Relaxed structures from a DFT study of interstitial O in a stack of monoclinic HfO2(010) between TiN(001) electrodes with 7.5 more O per nm²

They can include metastable forms and reference structures, such as a clean host or a free molecule. Learned potentials proposed many of the starting structures, and made any amorphous part.

A periodic cell (Hf56N60O129Ti60), relaxed in r2SCAN:
305
Lattice="10.59 0 0 3.6134 10.0883 0 0.1705 -0.6816 30.7804" pbc="T T T"
Ti 1.582 4.236 0.009
Ti 3.896 5.963 0.024
Ti 12.775 8.467 0.012
Ti 3.299 1.719 0.147
N 8.294 7.248 0.131
N 10.107 4.831 0.185
N 5.957 5.483 0.211
N 12.442 6.365 0.239
N 10.715 8.894 0.235
N 9.606 0.353 0.294
N 5.314 1.418 0.339
N 1.228 2.16 0.301
N 7.569 3.087 0.278
N 3.59 3.848 0.28
N 4.272 7.967 0.317
N 6.605 9.697 0.33
Ti 10.029 4.747 2.093
Ti 8.325 7.226 2.071
Ti 9.481 0.464 2.241
Ti 7.69 3.033 2.18
N 8.025 5.166 2.221
Ti 10.666 8.881 2.219
N 0.962 0.031 2.325
N 7.403 0.906 2.261
Ti 5.334 1.338 2.316
N 3.279 1.741 2.336
Ti 1.214 2.161 2.296
N 5.619 3.452 2.343
Ti 3.617 3.862 2.342
N 12.105 4.273 2.258
Ti 5.982 5.543 2.256
N 3.907 5.939 2.282
Ti 12.422 6.361 2.285
Ti 4.264 8.02 2.345
N 12.757 8.432 2.279
Ti 6.614 9.671 2.311
N 9.75 2.605 2.361
N 10.36 6.801 2.354
N 6.308 7.611 2.362
N 8.654 9.301 2.353
N 7.62 3.197 4.227
N 9.549 0.29 4.255
Ti 9.749 2.672 4.339
Ti 7.426 0.909 4.407
Ti 12.086 4.286 4.429
N 10.056 4.681 4.419
Ti 8.037 5.124 4.449
Ti 12.725 8.441 4.418
N 10.704 8.901 4.442
Ti 0.914 0.057 4.458
N 5.381 1.322 4.486
Ti 3.272 1.75 4.462
N 1.178 2.178 4.467
Ti 5.682 3.437 4.456
N 3.584 3.846 4.458
N 5.978 5.532 4.452
Ti 3.903 5.94 4.455
N 12.422 6.362 4.454
Ti 10.357 6.787 4.454
N 8.346 7.211 4.474
Ti 6.333 7.616 4.5
N 4.237 8.032 4.457
Ti 8.671 9.292 4.488
N 6.604 9.73 4.476
O 8.633 1.797 5.608
N 8.063 5.09 6.549
N 12.755 8.446 6.525
N 8.646 9.28 6.547
N 0.909 0.074 6.599
N 3.262 1.768 6.566
N 5.668 3.424 6.626
Ti 3.571 3.861 6.586
N 12.103 4.298 6.555
Ti 5.975 5.527 6.612
N 3.908 5.946 6.626
N 10.382 6.773 6.626
Ti 4.215 8.019 6.56
Ti 6.611 9.723 6.628
Ti 9.447 0.404 6.674
Ti 5.321 1.324 6.74
Ti 1.192 2.245 6.706
Ti 12.43 6.375 6.665
N 6.308 7.621 6.664
Ti 7.763 3.059 6.821
Ti 8.364 7.172 6.808
Ti 10.683 8.876 6.757
N 7.252 0.779 7.04
Ti 10.103 4.689 6.962
N 9.851 2.77 7.195
N 9.498 0.196 8.613
N 1.313 2.179 8.648
N 3.55 3.941 8.62
N 4.243 8.021 8.648
N 6.587 9.711 8.632
N 5.098 1.485 8.659
N 7.649 3.166 8.744
N 5.956 5.544 8.686
N 12.478 6.381 8.713
N 8.306 7.073 8.744
N 10.852 8.738 8.654
Ti 0.926 0.061 8.813
N 10.124 4.827 8.884
Ti 3.944 5.924 8.924
Ti 6.24 7.665 8.929
Ti 7.547 0.667 9.028
Ti 5.639 3.438 8.95
Ti 3.168 1.997 9.239
Ti 12.843 8.333 9.295
Ti 9.671 2.75 9.42
Ti 10.344 6.872 9.381
Ti 12.175 4.217 9.543
Ti 7.954 5.138 9.616
Ti 8.29 9.861 9.753
O 6.432 0.322 10.495
O 1.038 0.383 10.549
O 8.692 1.378 10.543
O 5.569 3.299 10.725
O 3.694 0.838 10.837
O 2.768 3.111 10.752
O 10.911 3.171 10.777
O 3.947 5.873 10.835
O 6.054 7.948 10.829
O 11.328 7.829 10.863
O 8.623 3.791 11.005
O 9.306 6.239 10.958
O 13.669 8.398 11.037
O 11.981 5.356 11.059
O 6.872 5.545 11.098
O 8.519 8.623 11.149
Hf 10.27 4.735 12.003
Hf 5.153 4.772 12.028
Hf 4.821 9.121 11.961
Hf 10.25 9.15 12.076
Hf 12.857 6.847 12.198
Hf 7.583 7.066 12.234
Hf 2.988 1.967 12.421
Hf 8.323 2.114 12.355
O 6.819 0.859 13.029
O 1.485 0.774 13.083
O 4.433 3.266 13.319
O 9.738 3.288 13.421
O 11.368 5.881 13.365
O 6.099 5.972 13.355
O 6.353 8.434 13.416
O 11.672 8.354 13.422
O 1.823 3.245 13.542
O 7.08 3.34 13.478
O 3.483 5.678 13.454
O 8.736 5.736 13.497
O 3.68 8.223 13.469
O 9.026 8.273 13.527
O 9.396 0.821 13.607
O 4.132 0.809 13.694
Hf 11.015 1.939 14.439
Hf 5.729 1.959 14.419
Hf 4.922 7.006 14.583
Hf 10.23 6.963 14.59
Hf 3.065 4.198 14.908
Hf 8.352 4.216 14.917
Hf 7.598 9.272 14.915
Hf 12.887 9.271 14.883
O 0.378 0.231 15.592
O 5.7 0.247 15.594
O 4.706 5.31 15.698
O 9.985 5.304 15.734
O 1.647 2.827 16.014
O 4.301 2.828 15.967
O 6.947 2.841 15.98
O 9.594 2.823 15.992
O 6.149 7.907 15.982
O 11.45 7.906 15.982
O 3.485 7.885 16.054
O 8.786 7.884 16.075
O 8.324 0.258 16.339
O 7.378 5.345 16.285
O 12.678 5.337 16.269
O 3.028 0.256 16.361
Hf 5.735 4.222 17.059
Hf 11.03 4.209 17.071
Hf 4.917 9.284 17.076
Hf 10.218 9.283 17.069
Hf 3.046 1.966 17.488
Hf 8.344 1.96 17.487
Hf 7.514 7.006 17.516
Hf 12.806 7.002 17.508
O 1.333 0.906 18.182
O 6.63 0.905 18.181
O 5.816 5.93 18.218
O 11.119 5.928 18.219
O 4.474 3.342 18.517
O 9.768 3.339 18.529
O 1.829 3.354 18.619
O 7.125 3.356 18.607
O 3.655 8.392 18.56
O 6.302 8.396 18.605
O 8.953 8.398 18.565
O 11.6 8.393 18.607
O 3.17 5.927 18.933
O 8.465 5.928 18.935
O 3.974 0.902 18.967
O 9.271 0.893 18.961
Hf 5.695 1.96 19.647
Hf 10.988 1.956 19.652
Hf 4.872 7.004 19.65
Hf 10.169 7.005 19.651
Hf 3.104 4.22 20.081
Hf 8.396 4.218 20.081
Hf 7.578 9.266 20.08
Hf 12.87 9.264 20.086
O 0.387 0.234 20.765
O 5.68 0.243 20.771
O 4.805 5.299 20.801
O 10.1 5.293 20.796
O 1.673 2.826 21.127
O 6.965 2.833 21.125
O 6.146 7.869 21.115
O 11.441 7.868 21.123
O 4.32 2.833 21.172
O 9.612 2.824 21.168
O 3.502 7.883 21.218
O 8.797 7.883 21.2
O 3.029 0.229 21.549
O 8.321 0.233 21.548
O 7.447 5.296 21.514
O 12.749 5.291 21.514
Hf 5.759 4.225 22.225
Hf 11.05 4.212 22.216
Hf 4.931 9.258 22.244
Hf 10.223 9.265 22.244
Hf 3.058 1.941 22.656
Hf 8.347 1.941 22.666
Hf 7.536 7.015 22.662
Hf 12.831 6.998 22.672
O 1.338 0.879 23.373
O 6.63 0.88 23.394
O 11.185 5.873 23.442
O 5.886 5.889 23.466
O 4.489 3.344 23.678
O 9.777 3.342 23.663
O 6.33 8.397 23.72
O 8.973 8.395 23.731
O 11.62 8.38 23.744
O 1.826 3.316 23.751
O 7.113 3.319 23.753
O 3.679 8.394 23.77
O 3.265 5.918 24.04
O 8.574 5.915 24.006
O 3.984 0.908 24.136
O 9.266 0.883 24.125
Hf 5.677 1.964 24.85
Hf 10.97 1.953 24.819
Hf 4.913 7.025 24.833
Hf 10.211 6.998 24.805
Hf 3.054 4.217 25.154
Hf 8.326 4.257 25.156
Hf 7.54 9.289 25.289
Hf 12.854 9.261 25.302
O 10.824 0.328 26.042
O 5.549 0.315 26.107
O 9.534 2.946 26.21
O 11.499 7.873 26.237
O 6.146 7.988 26.199
O 1.62 2.791 26.32
O 6.892 2.876 26.315
O 4.295 3.002 26.267
O 4.492 5.544 26.277
O 9.818 5.487 26.253
O 8.829 7.93 26.282
O 12.458 5.248 26.377
O 7.192 5.345 26.387
O 3.548 7.96 26.434
O 2.874 0.369 26.647
O 8.132 0.285 26.66
Hf 10.252 9.111 27.314
Hf 4.988 9.271 27.335
Hf 10.978 4.152 27.505
Hf 5.702 4.407 27.577
Hf 8.303 2.068 27.657
Hf 2.812 6.446 27.703
Hf 8.295 6.502 27.723
Hf 3.165 2.102 27.775
O 10.021 2.62 28.594
O 11.662 5.692 28.628
O 4.927 2.801 28.695
O 6.593 5.924 28.693
O 9.95 7.484 28.724
O 9.237 5.043 28.841
O 0.642 0.308 28.917
O 1.925 3.283 28.891
O 7.253 3.414 28.88
O 4.043 5.338 28.873
O 7.671 8.135 28.875
O 13.005 7.911 29.014
O 5.248 8.178 29.031
O 6.311 -0.161 29.095
O 3.32 0.742 29.181
O 8.531 0.775 29.207
Ti 10.246 1.385 30.005
Ti 10.575 6.128 30.11
Ti 6.423 7.065 30.23
Ti 8.864 8.608 30.2
Ti 5.764 2.826 30.439
Ti 8.187 4.341 30.408
Ti 4.823 9.278 30.545
Ti 7.466 0.284 30.66

A periodic cell (Hf56N60O129Ti60), relaxed in r2SCAN:
305
Lattice="10.59 0 0 3.6134 10.0883 0 0.1705 -0.6816 30.7804" pbc="T T T"
Ti 3.953 5.892 0.04
Ti 12.867 8.415 0.013
Ti 3.342 1.682 0.117
N 8.377 7.181 0.124
N 10.171 4.639 0.17
N 6.034 5.32 0.232
N 12.52 6.316 0.239
N 10.787 8.817 0.207
N 9.591 0.364 0.309
N 5.374 1.384 0.31
N 1.277 2.139 0.286
N 7.795 2.967 0.261
N 3.666 3.794 0.258
N 4.32 7.936 0.294
N 6.638 9.691 0.306
Ti 8.395 7.156 2.045
Ti 10.118 4.652 2.125
N 7.465 0.836 2.228
Ti 5.427 1.268 2.234
Ti 7.793 2.951 2.208
N 8.108 5.056 2.245
Ti 6.064 5.444 2.214
Ti 10.735 8.81 2.177
N 1.005 -0.009 2.305
Ti 9.56 0.407 2.29
N 3.355 1.681 2.311
Ti 1.253 2.126 2.301
N 9.831 2.542 2.331
N 5.735 3.353 2.348
Ti 3.699 3.784 2.334
N 1.595 4.218 2.255
N 3.992 5.88 2.261
Ti 12.498 6.322 2.29
N 10.437 6.735 2.323
N 6.374 7.543 2.332
Ti 4.337 7.969 2.305
N 12.825 8.398 2.286
N 8.725 9.233 2.276
Ti 6.658 9.632 2.279
Ti 0.984 0.011 4.436
N 9.527 0.428 4.411
Ti 7.489 0.825 4.367
N 5.43 1.25 4.445
Ti 3.382 1.693 4.421
N 1.299 2.116 4.422
Ti 9.812 2.563 4.424
N 7.789 2.939 4.443
N 3.671 3.784 4.439
Ti 1.577 4.233 4.408
N 10.141 4.642 4.407
Ti 8.112 5.05 4.426
N 6.063 5.444 4.437
Ti 3.995 5.866 4.42
N 12.503 6.311 4.442
Ti 10.433 6.737 4.43
N 8.413 7.119 4.421
Ti 6.394 7.513 4.44
N 4.308 7.976 4.428
Ti 12.797 8.403 4.428
N 10.773 8.824 4.412
Ti 8.75 9.21 4.433
N 6.673 9.654 4.415
Ti 5.761 3.348 4.46
O 7.529 0.849 6.354
N 8.652 9.139 6.354
N 1.008 0.014 6.549
Ti 9.591 0.361 6.519
N 3.354 1.682 6.485
N 9.829 2.548 6.528
N 12.175 4.241 6.52
N 8.125 4.996 6.536
Ti 4.321 7.952 6.536
N 12.821 8.402 6.535
Ti 6.667 9.672 6.532
Ti 1.283 2.188 6.56
N 5.736 3.327 6.606
Ti 3.642 3.787 6.55
Ti 6.05 5.44 6.631
N 3.995 5.887 6.575
Ti 12.502 6.321 6.587
N 10.452 6.735 6.601
N 6.375 7.541 6.592
Ti 7.837 2.995 6.676
Ti 5.364 1.214 6.846
Ti 10.164 4.638 6.838
Ti 8.406 7.085 6.775
Ti 10.67 8.798 6.929
N 6.147 -0.003 8.157
N 9.618 0.302 8.551
N 1.262 2.204 8.58
N 7.716 2.707 8.629
N 3.538 3.958 8.595
N 6.053 5.439 8.642
N 4.405 7.972 8.561
N 6.692 9.65 8.593
Ti 1.026 0.147 8.7
N 4.866 1.719 8.697
N 12.605 6.29 8.72
N 8.331 7.005 8.694
N 10.177 4.658 8.787
N 11.233 8.514 8.801
Ti 5.777 3.359 8.947
Ti 4.026 5.82 8.929
Ti 6.356 7.738 8.932
Ti 13.112 8.314 9.109
Ti 7.723 0.59 9.183
Ti 3.128 2.07 9.351
Ti 12.159 4.268 9.453
Ti 10.682 6.774 9.532
Ti 9.767 2.575 9.59
Ti 8.052 5.224 9.611
Ti 4.846 -0.113 9.651
O 1.136 0.388 10.473
O 6.525 0.44 10.621
O 8.892 1.251 10.72
O 5.718 3.296 10.732
O 2.748 3.244 10.784
O 4.005 5.811 10.791
O 6.03 7.955 10.823
O 3.737 0.95 10.852
O 10.951 3.16 10.856
O 8.617 3.712 10.949
O 11.827 5.496 10.928
O 9.276 6.172 10.905
O 13.641 8.359 10.922
O 6.91 5.565 11.071
O 8.488 8.671 11.082
O 11.148 7.802 11.152
Hf 4.772 9.143 11.915
Hf 5.188 4.738 12.015
Hf 10.215 4.731 12.022
Hf 7.529 7.132 12.199
Hf 10.13 9.205 12.151
Hf 12.747 6.961 12.257
Hf 2.918 1.98 12.404
Hf 8.223 2.119 12.399
O 1.38 0.802 13.038
O 6.751 0.895 13.156
O 4.356 3.291 13.305
O 6.039 6.033 13.309
O 9.641 3.292 13.43
O 11.31 5.879 13.367
O 3.575 8.262 13.412
O 6.258 8.485 13.393
O 1.739 3.269 13.543
O 6.974 3.411 13.479
O 3.393 5.727 13.456
O 8.687 5.749 13.479
O 8.909 8.279 13.542
O 11.578 8.382 13.516
O 4.029 0.844 13.727
O 9.304 0.851 13.656
Hf 10.947 1.955 14.44
Hf 5.627 2.002 14.457
Hf 4.833 7.032 14.544
Hf 10.155 6.975 14.6
Hf 2.984 4.237 14.888
Hf 8.277 4.244 14.92
Hf 7.507 9.292 14.928
Hf 12.808 9.309 14.927
O 0.322 0.25 15.595
O 5.597 0.271 15.627
O 4.655 5.334 15.666
O 9.918 5.321 15.734
O 1.57 2.843 16.016
O 9.516 2.847 15.999
O 4.216 2.868 15.974
O 6.871 2.865 15.989
O 3.411 7.902 16.041
O 6.071 7.924 15.965
O 11.365 7.917 16.019
O 8.711 7.897 16.077
O 7.311 5.367 16.29
O 12.612 5.355 16.274
O 2.951 0.273 16.378
O 8.245 0.28 16.363
Hf 10.961 4.222 17.076
Hf 5.656 4.254 17.059
Hf 4.849 9.296 17.081
Hf 10.136 9.303 17.083
Hf 2.971 1.989 17.493
Hf 8.27 1.99 17.503
Hf 7.442 7.025 17.519
Hf 12.731 7.019 17.513
O 1.26 0.922 18.187
O 6.562 0.928 18.197
O 11.05 5.943 18.225
O 5.738 5.956 18.212
O 4.404 3.363 18.52
O 9.698 3.359 18.536
O 1.759 3.373 18.622
O 7.053 3.384 18.611
O 3.582 8.408 18.557
O 6.23 8.415 18.605
O 8.88 8.417 18.571
O 11.527 8.411 18.621
O 3.1 5.944 18.939
O 8.393 5.95 18.939
O 3.904 0.924 18.972
O 9.203 0.913 18.966
Hf 5.625 1.983 19.655
Hf 10.92 1.972 19.658
Hf 4.8 7.023 19.657
Hf 10.103 7.023 19.658
Hf 3.04 4.235 20.084
Hf 8.329 4.239 20.087
Hf 7.511 9.286 20.083
Hf 12.799 9.282 20.091
O 5.608 0.264 20.78
O 10.91 0.251 20.773
O 4.744 5.317 20.803
O 10.036 5.311 20.799
O 1.612 2.84 21.127
O 6.901 2.855 21.129
O 6.082 7.886 21.117
O 11.376 7.883 21.128
O 9.548 2.844 21.17
O 4.257 2.854 21.179
O 3.437 7.9 21.217
O 8.732 7.902 21.204
O 8.247 0.254 21.541
O 7.386 5.317 21.52
O 12.688 5.308 21.515
O 2.965 0.246 21.551
Hf 5.701 4.248 22.233
Hf 10.992 4.228 22.215
Hf 4.87 9.275 22.245
Hf 10.158 9.281 22.248
Hf 3.008 1.952 22.663
Hf 8.288 1.958 22.667
Hf 7.476 7.032 22.672
Hf 12.774 7.009 22.675
O 1.291 0.89 23.38
O 6.576 0.89 23.409
O 11.128 5.886 23.443
O 5.829 5.909 23.476
O 1.779 3.336 23.743
O 4.443 3.353 23.684
O 9.726 3.358 23.664
O 6.27 8.414 23.725
O 8.911 8.411 23.738
O 11.56 8.394 23.732
O 7.062 3.337 23.758
O 3.62 8.414 23.769
O 3.213 5.935 24.046
O 8.514 5.926 24.013
O 3.93 0.923 24.147
O 9.222 0.897 24.105
Hf 10.922 1.974 24.812
Hf 10.15 7.011 24.802
Hf 4.859 7.058 24.847
Hf 5.633 1.978 24.864
Hf 3.013 4.227 25.15
Hf 8.283 4.264 25.163
Hf 7.464 9.301 25.309
Hf 12.792 9.27 25.285
O 5.459 0.341 26.141
O 10.726 0.371 26.055
O 9.517 2.968 26.205
O 11.425 7.901 26.214
O 6.06 8.033 26.21
O 1.6 2.81 26.301
O 6.884 2.88 26.317
O 4.275 3.032 26.27
O 9.79 5.498 26.258
O 4.468 5.563 26.294
O 8.763 7.932 26.29
O 12.436 5.272 26.375
O 7.171 5.361 26.411
O 3.479 7.978 26.431
O 8.054 0.298 26.617
O 2.785 0.395 26.645
Hf 10.195 9.126 27.295
Hf 4.879 9.339 27.363
Hf 10.973 4.154 27.505
Hf 8.327 2.046 27.641
Hf 5.697 4.421 27.596
Hf 2.844 6.417 27.707
Hf 8.304 6.488 27.747
Hf 3.171 2.095 27.763
O 10.035 2.617 28.582
O 11.693 5.677 28.639
O 4.972 2.766 28.668
O 6.611 5.924 28.737
O 9.982 7.466 28.723
O 9.272 5.022 28.844
O 1.951 3.276 28.876
O 7.286 3.37 28.899
O 4.08 5.296 28.87
O 7.727 8.142 28.894
O 0.612 0.366 28.968
O 13.082 7.886 29.021
O 5.272 8.239 29.018
O 6.403 -0.196 29.111
O 8.623 0.722 29.146
O 3.385 0.725 29.154
Ti 10.608 6.151 30.097
Ti 10.117 1.587 30.184
Ti 6.416 7.19 30.187
Ti 8.942 8.599 30.235
Ti 5.841 2.738 30.389
Ti 8.266 4.278 30.406
Ti 1.156 -0.665 30.505
Ti 7.632 0.208 30.63
Ti 1.801 3.499 30.77

A periodic cell (Hf56N60O129Ti60), relaxed in r2SCAN:
305
Lattice="10.59 0 0 3.6134 10.0883 0 0.1705 -0.6816 30.7804" pbc="T T T"
Ti 1.598 4.224 -0.001
Ti 3.927 5.927 0.044
Ti 12.823 8.44 0.029
Ti 3.314 1.706 0.116
N 8.334 7.237 0.115
N 7.778 3.004 0.232
N 10.146 4.699 0.174
N 5.997 5.37 0.23
N 12.482 6.351 0.244
N 10.751 8.861 0.22
N 9.554 0.389 0.324
N 5.329 1.407 0.288
N 1.236 2.166 0.284
N 3.637 3.826 0.265
N 4.288 7.972 0.312
N 6.592 9.717 0.316
Ti 8.349 7.204 2.024
Ti 10.085 4.715 2.13
Ti 5.389 1.296 2.245
Ti 7.755 2.994 2.181
N 8.07 5.129 2.207
Ti 6.035 5.49 2.217
Ti 10.686 8.835 2.211
N 0.955 0.031 2.331
Ti 9.521 0.445 2.29
N 7.434 0.875 2.251
N 3.287 1.725 2.303
Ti 1.208 2.152 2.283
N 9.813 2.563 2.332
Ti 3.664 3.812 2.336
N 1.561 4.253 2.259
N 3.953 5.919 2.274
Ti 12.466 6.353 2.299
N 10.395 6.772 2.322
Ti 4.294 8.009 2.327
N 12.789 8.435 2.301
N 8.678 9.252 2.294
Ti 6.61 9.668 2.294
N 5.691 3.41 2.368
N 6.334 7.579 2.358
N 5.239 1.194 4.244
N 7.87 3.139 4.185
Ti 7.422 0.852 4.36
Ti 3.332 1.716 4.42
N 1.25 2.15 4.432
Ti 9.756 2.615 4.416
N 3.651 3.817 4.447
Ti 12.126 4.271 4.407
N 10.114 4.682 4.429
Ti 8.081 5.106 4.436
Ti 3.954 5.919 4.437
N 12.46 6.346 4.449
Ti 10.4 6.783 4.433
Ti 12.763 8.433 4.433
N 10.731 8.878 4.431
Ti 8.687 9.263 4.447
Ti 0.93 0.043 4.477
N 9.45 0.475 4.467
Ti 5.767 3.349 4.499
N 6.021 5.483 4.452
N 8.373 7.181 4.451
Ti 6.356 7.591 4.476
N 4.266 8.023 4.451
N 6.617 9.691 4.457
O 6.683 2.064 5.667
N 3.314 1.742 6.533
N 12.132 4.26 6.541
N 8.074 5.078 6.531
N 12.804 8.402 6.529
N 8.707 9.274 6.539
N 0.962 0.044 6.603
Ti 1.222 2.199 6.637
N 9.758 2.574 6.571
Ti 3.592 3.849 6.574
Ti 5.998 5.532 6.636
N 3.933 5.946 6.614
Ti 12.454 6.325 6.614
N 10.417 6.721 6.616
Ti 4.243 8.014 6.552
Ti 6.631 9.697 6.604
Ti 9.487 0.415 6.66
N 6.337 7.611 6.654
Ti 5.328 1.254 6.771
Ti 7.805 3.092 6.848
N 5.559 3.62 6.789
Ti 10.143 4.682 6.809
Ti 8.403 7.156 6.828
Ti 10.751 8.802 6.758
N 7.533 0.631 7.093
N 9.582 0.189 8.65
N 5.115 1.492 8.641
N 1.255 2.192 8.594
N 3.527 3.932 8.623
N 4.278 8 8.64
N 6.633 9.704 8.62
N 7.703 3.179 8.737
N 5.98 5.566 8.72
N 12.489 6.325 8.722
N 8.343 7.007 8.724
N 10.933 8.647 8.662
Ti 0.966 0.056 8.787
N 10.161 4.674 8.798
Ti 5.646 3.441 8.932
Ti 3.946 5.907 8.933
Ti 6.253 7.639 8.939
Ti 7.659 0.542 9.022
Ti 3.149 2.007 9.213
Ti 12.921 8.293 9.273
Ti 10.451 6.796 9.378
Ti 12.169 4.23 9.478
Ti 9.691 2.698 9.618
Ti 7.978 5.134 9.597
Ti 4.673 -0.21 9.774
O 6.447 0.273 10.454
O 1.122 0.381 10.535
O 8.708 1.318 10.616
O 2.731 3.096 10.722
O 5.572 3.293 10.723
O 3.726 0.867 10.844
O 3.939 5.853 10.847
O 6.054 7.926 10.83
O 10.92 3.11 10.876
O 9.329 6.178 10.915
O 11.329 7.8 10.898
O 8.639 3.751 11.032
O 11.944 5.346 11.03
O 13.69 8.387 11.024
O 6.902 5.516 11.111
O 8.515 8.594 11.134
Hf 10.271 4.73 12.045
Hf 5.168 4.756 12.025
Hf 4.824 9.121 11.958
Hf 10.241 9.14 12.064
Hf 12.851 6.843 12.191
Hf 7.576 7.059 12.231
Hf 2.945 1.979 12.413
Hf 8.287 2.104 12.4
O 6.766 0.861 13.02
O 1.445 0.781 13.084
O 4.399 3.269 13.31
O 11.367 5.89 13.371
O 6.091 5.978 13.358
O 6.339 8.438 13.406
O 11.655 8.361 13.432
O 1.791 3.258 13.543
O 9.707 3.287 13.455
O 7.043 3.35 13.49
O 3.466 5.687 13.465
O 8.738 5.733 13.488
O 3.662 8.232 13.466
O 9.007 8.274 13.523
O 9.356 0.829 13.643
O 4.083 0.822 13.703
Hf 5.687 1.965 14.424
Hf 10.993 1.941 14.455
Hf 4.9 7.007 14.579
Hf 10.215 6.976 14.593
Hf 3.041 4.209 14.91
Hf 8.329 4.223 14.93
Hf 7.574 9.277 14.914
Hf 12.867 9.268 14.896
O 0.357 0.234 15.602
O 5.674 0.252 15.592
O 4.687 5.314 15.699
O 9.965 5.313 15.734
O 1.622 2.834 16.017
O 4.276 2.835 15.967
O 6.921 2.848 15.985
O 9.569 2.833 16.009
O 6.129 7.915 15.979
O 11.43 7.913 15.989
O 3.468 7.884 16.06
O 8.768 7.889 16.074
O 12.657 5.343 16.276
O 7.358 5.355 16.291
O 3.008 0.26 16.368
O 8.302 0.262 16.35
Hf 5.712 4.231 17.065
Hf 11.006 4.219 17.079
Hf 4.897 9.289 17.083
Hf 10.194 9.294 17.074
Hf 3.022 1.973 17.492
Hf 8.318 1.969 17.495
Hf 7.491 7.018 17.519
Hf 12.784 7.01 17.515
O 1.309 0.914 18.187
O 6.601 0.916 18.186
O 5.791 5.942 18.221
O 11.094 5.939 18.224
O 4.448 3.353 18.519
O 9.743 3.352 18.538
O 1.805 3.364 18.621
O 7.1 3.367 18.612
O 3.63 8.403 18.565
O 6.278 8.406 18.609
O 8.927 8.412 18.567
O 11.575 8.404 18.61
O 3.147 5.937 18.938
O 8.44 5.941 18.939
O 3.949 0.914 18.973
O 9.247 0.904 18.965
Hf 5.669 1.975 19.654
Hf 10.963 1.968 19.656
Hf 4.847 7.016 19.656
Hf 10.144 7.019 19.656
Hf 3.079 4.231 20.086
Hf 8.369 4.234 20.088
Hf 7.552 9.28 20.086
Hf 12.842 9.276 20.092
O 10.948 0.249 20.774
O 5.65 0.259 20.777
O 4.779 5.313 20.807
O 10.074 5.309 20.8
O 1.648 2.84 21.128
O 6.937 2.853 21.129
O 6.119 7.885 21.12
O 11.415 7.882 21.125
O 4.296 2.848 21.176
O 9.587 2.839 21.171
O 3.476 7.897 21.222
O 8.771 7.898 21.203
O 8.286 0.252 21.543
O 7.422 5.315 21.52
O 12.724 5.306 21.516
O 3.001 0.245 21.551
Hf 5.734 4.247 22.235
Hf 11.025 4.228 22.217
Hf 4.904 9.275 22.249
Hf 10.194 9.28 22.25
Hf 3.037 1.956 22.661
Hf 8.319 1.958 22.666
Hf 7.509 7.033 22.672
Hf 12.807 7.011 22.675
O 1.32 0.894 23.381
O 6.605 0.893 23.406
O 11.159 5.888 23.445
O 5.859 5.911 23.479
O 1.805 3.338 23.746
O 4.466 3.36 23.682
O 9.75 3.364 23.665
O 6.302 8.415 23.728
O 8.943 8.412 23.736
O 11.592 8.395 23.736
O 7.089 3.338 23.758
O 3.653 8.418 23.775
O 3.242 5.942 24.049
O 8.544 5.928 24.012
O 3.96 0.925 24.139
O 9.251 0.899 24.104
Hf 10.944 1.98 24.811
Hf 10.178 7.012 24.804
Hf 5.653 1.983 24.858
Hf 4.888 7.061 24.852
Hf 3.03 4.24 25.154
Hf 8.298 4.274 25.165
Hf 7.489 9.312 25.308
Hf 12.819 9.278 25.291
O 5.486 0.346 26.133
O 10.753 0.379 26.056
O 9.524 2.972 26.207
O 11.455 7.902 26.222
O 6.085 8.044 26.219
O 1.604 2.824 26.308
O 6.886 2.894 26.317
O 4.283 3.038 26.267
O 9.798 5.507 26.261
O 4.476 5.576 26.297
O 8.786 7.943 26.286
O 12.447 5.28 26.381
O 7.176 5.372 26.405
O 3.504 7.995 26.444
O 8.074 0.311 26.611
O 2.807 0.415 26.632
Hf 10.216 9.134 27.292
Hf 4.908 9.357 27.365
Hf 10.971 4.169 27.509
Hf 8.318 2.064 27.641
Hf 5.697 4.435 27.594
Hf 2.834 6.447 27.713
Hf 8.291 6.513 27.744
Hf 3.158 2.121 27.764
O 10.019 2.639 28.593
O 11.675 5.704 28.636
O 4.946 2.788 28.674
O 6.595 5.949 28.727
O 9.964 7.491 28.724
O 9.252 5.049 28.849
O 1.935 3.303 28.882
O 7.263 3.401 28.887
O 4.065 5.326 28.879
O 7.7 8.171 28.884
O 0.577 0.364 28.971
O 13.049 7.905 29.036
O 5.245 8.241 29.024
O 6.379 -0.171 29.096
O 3.318 0.744 29.15
O 8.6 0.731 29.14
Ti 10.587 6.167 30.098
Ti 10.099 1.593 30.179
Ti 6.394 7.196 30.195
Ti 8.909 8.626 30.222
Ti 5.802 2.77 30.392
Ti 8.238 4.302 30.409
Ti 1.129 -0.664 30.505
Ti 7.596 0.224 30.616
